Relaxed structures: Pb(001) on MgO(001) (rock salt structure)

The metal film is strained to fit the substrate, and the learned potential PET-MAD placed it. DFT then relaxed the substrate's upper half and the film's two nearest planes, with the rest of the film rigid.

The substrate's slab alone (52 Mg and 52 O atoms), relaxed in r2SCAN+rVV10:
104
Lattice="-5.9329 8.8994 0 -8.8994 -5.9329 0 0 0 28.4173" pbc="T T F"
O -7.416 -4.45 5.5
Mg -8.899 -2.967 5.54
Mg -5.933 -2.967 5.54
O -10.383 -1.483 5.5
O -7.416 -1.483 5.5
O -4.45 -1.483 5.5
Mg -11.866 0 5.54
Mg -8.899 0 5.54
Mg -5.933 0 5.54
Mg -2.966 0 5.54
Mg 0 0 5.54
O -13.349 1.483 5.5
O -10.383 1.483 5.5
O -7.416 1.483 5.5
O -4.45 1.483 5.5
O -1.483 1.483 5.5
Mg -11.866 2.966 5.54
Mg -8.899 2.966 5.54
Mg -5.933 2.966 5.54
Mg -2.966 2.966 5.54
O -10.383 4.45 5.5
O -7.416 4.45 5.5
O -4.45 4.45 5.5
Mg -8.899 5.933 5.54
Mg -5.933 5.933 5.54
O -7.416 7.416 5.5
Mg -7.416 -4.45 7.622
O -8.899 -2.967 7.622
O -5.933 -2.967 7.622
Mg -10.383 -1.483 7.622
Mg -7.416 -1.483 7.622
Mg -4.45 -1.483 7.622
O -11.866 0 7.622
O -8.899 0 7.622
O -5.933 0 7.622
O -2.966 0 7.622
O 0 0 7.622
Mg -13.349 1.483 7.622
Mg -10.383 1.483 7.622
Mg -7.416 1.483 7.622
Mg -4.45 1.483 7.622
Mg -1.483 1.483 7.622
O -11.866 2.967 7.622
O -8.899 2.967 7.622
O -5.933 2.966 7.622
O -2.966 2.966 7.622
Mg -10.383 4.45 7.622
Mg -7.416 4.45 7.622
Mg -4.45 4.45 7.622
O -8.899 5.933 7.622
O -5.933 5.933 7.622
Mg -7.416 7.416 7.622
O -7.416 -4.45 9.72
Mg -8.899 -2.967 9.72
Mg -5.933 -2.967 9.72
O -10.383 -1.483 9.72
O -7.416 -1.483 9.72
O -4.45 -1.483 9.72
Mg -11.866 0 9.72
Mg -8.899 0 9.72
Mg -5.933 0 9.72
Mg -2.966 0 9.72
Mg 0 0 9.72
O -13.349 1.483 9.72
O -10.383 1.483 9.72
O -7.416 1.483 9.72
O -4.45 1.483 9.72
O -1.483 1.483 9.72
Mg -11.866 2.967 9.72
Mg -8.899 2.967 9.72
Mg -5.933 2.966 9.72
Mg -2.966 2.966 9.72
O -10.383 4.45 9.72
O -7.416 4.45 9.72
O -4.45 4.45 9.72
Mg -8.899 5.933 9.72
Mg -5.933 5.933 9.72
O -7.416 7.416 9.72
Mg -7.416 -4.45 11.801
O -8.899 -2.966 11.841
O -5.933 -2.967 11.841
Mg -10.383 -1.483 11.801
Mg -7.416 -1.483 11.801
Mg -4.45 -1.483 11.801
O -11.866 0 11.841
O -8.899 0 11.841
O -5.933 0 11.841
O -2.967 0 11.841
O 0 0 11.841
Mg -13.349 1.483 11.801
Mg -10.383 1.483 11.801
Mg -7.416 1.483 11.801
Mg -4.45 1.483 11.801
Mg -1.483 1.483 11.801
O -11.866 2.967 11.841
O -8.899 2.967 11.841
O -5.933 2.966 11.841
O -2.967 2.966 11.841
Mg -10.383 4.45 11.801
Mg -7.416 4.45 11.801
Mg -4.45 4.45 11.801
O -8.899 5.933 11.841
O -5.933 5.933 11.841
Mg -7.416 7.416 11.801

The strained film alone (36 Pb atoms), relaxed in r2SCAN+rVV10:
36
Lattice="-5.9329 8.8994 0 -8.8994 -5.9329 0 0 0 28.4173" pbc="T T F"
Pb -7.859 -4.933 14.271
Pb -4.892 -2.956 14.271
Pb -9.836 -1.967 14.271
Pb -1.926 -0.978 14.271
Pb -6.87 0.011 14.271
Pb -11.814 1 14.271
Pb -3.903 1.988 14.271
Pb -8.847 2.977 14.271
Pb -5.881 4.955 14.271
Pb -7.364 -2.461 16.508
Pb -4.397 -0.484 16.508
Pb -9.342 0.505 16.508
Pb -1.431 1.494 16.508
Pb -6.375 2.483 16.508
Pb -11.319 3.472 16.508
Pb -3.409 4.461 16.508
Pb -8.353 5.449 16.508
Pb -5.386 7.427 16.508
Pb -7.858 -4.929 19.094
Pb -4.891 -2.952 19.094
Pb -9.836 -1.963 19.094
Pb -1.925 -0.974 19.094
Pb -6.869 0.015 19.094
Pb -11.813 1.004 19.094
Pb -3.903 1.993 19.094
Pb -8.847 2.981 19.094
Pb -5.88 4.959 19.094
Pb -7.363 -2.457 21.571
Pb -4.397 -0.479 21.571
Pb -9.341 0.509 21.571
Pb -1.431 1.498 21.571
Pb -6.375 2.487 21.571
Pb -11.319 3.476 21.571
Pb -3.408 4.465 21.571
Pb -8.352 5.454 21.571
Pb -5.386 7.431 21.571
